Relaxed surfaces of Hf4Mg4Sc8As15Te (P4mm)

Miller indices refer to the conventional cell with roughly a = 7.8 Å, c = 11.1 Å. A slab's termination, or an adsorbate's site, needn't be the most stable one. Unless it was free, the lattice is the bulk crystal's, which may come from another functional.

A (001) slab (15 As, 4 Hf, 4 Mg, 8 Sc and 1 Te atoms), relaxed in r2SCAN with the first 16 atoms held:
32
Lattice="7.7538 0 0 0 7.7538 0 0 0 23.3417" pbc="T T F"
As 3.877 0 10.197
As 0 3.877 10.197
As 0 0 10.32
Sc 1.948 1.948 10.26
Sc 5.806 1.948 10.26
As 3.877 3.877 10.334
Sc 1.948 5.806 10.26
Sc 5.806 5.806 10.26
Hf 0 0 12.91
Mg 3.877 0 13.015
As 1.936 1.936 13.03
As 5.818 1.936 13.03
Mg 0 3.877 13.015
Hf 3.877 3.877 13
As 1.936 5.818 13.03
As 5.818 5.818 13.03
As 1.938 1.938 7.439
As 5.816 1.938 7.439
As 1.938 5.816 7.439
As 5.816 5.816 7.439
Mg 0 0 7.617
Mg 3.877 3.877 7.627
Hf 3.877 0 7.653
Hf 0 3.877 7.653
Sc 2.006 2.006 15.645
Sc 5.747 2.006 15.645
Sc 2.006 5.747 15.645
Sc 5.747 5.747 15.645
As 3.877 3.877 15.795
As 3.877 0 15.949
As 0 3.877 15.949
Te 0 0 16.116

A (110) slab (30 As, 8 Hf, 8 Mg, 16 Sc and 2 Te atoms), relaxed in r2SCAN with the first 32 atoms held:
64
Lattice="10.9656 0 0 0 11.0536 0 0 0 23.3308" pbc="T T F"
Sc 5.483 2.766 10.135
As 2.741 2.81 10.241
As 8.224 2.81 10.241
As 0 5.522 10.241
Hf 2.741 5.525 10.241
As 5.483 5.522 10.241
Hf 8.224 5.525 10.241
As 2.741 8.219 10.241
As 8.224 8.219 10.241
Sc 5.483 8.282 10.228
Mg 2.741 11.037 10.241
Mg 8.224 11.037 10.241
As 0 11.052 10.238
As 5.483 11.052 10.245
Sc 0 2.766 10.348
Sc 0 8.282 10.255
As 0 2.708 12.983
Sc 2.635 2.766 12.983
Te 5.483 2.784 12.983
Sc 8.331 2.766 12.983
As 2.741 5.522 12.983
As 8.224 5.522 12.983
Mg 0 5.581 12.983
Mg 5.483 5.717 12.983
Sc 2.728 8.282 12.983
As 5.483 8.342 12.983
Sc 8.237 8.282 12.983
As 0 8.356 12.983
Hf 5.483 10.931 12.983
Hf 0 11.021 12.983
As 2.745 11.052 12.983
As 8.221 11.052 12.983
Te 0 2.728 7.059
As 2.739 0.001 7.364
As 8.227 0.001 7.364
As 5.483 2.675 7.364
As 0 8.369 7.403
As 5.483 8.39 7.42
As 2.748 5.531 7.482
As 8.218 5.531 7.482
Sc 2.858 2.773 7.623
Sc 8.108 2.773 7.623
Mg 5.483 5.589 7.597
Mg 0 5.709 7.608
Sc 2.763 8.287 7.625
Sc 8.203 8.287 7.625
Hf 0 10.931 7.703
Hf 5.483 11.028 7.697
Hf 2.731 5.525 15.535
Hf 8.234 5.525 15.535
Sc 0 2.768 15.625
Sc 0 8.284 15.617
Sc 5.483 8.274 15.632
Mg 2.736 11.038 15.631
Mg 8.229 11.038 15.631
As 5.483 -0.001 15.737
As 0 11.05 15.732
As 2.739 2.846 15.812
Sc 5.483 2.775 15.784
As 8.226 2.846 15.812
As 2.742 8.192 15.798
As 8.224 8.192 15.798
As 0 5.524 15.869
As 5.483 5.524 15.885
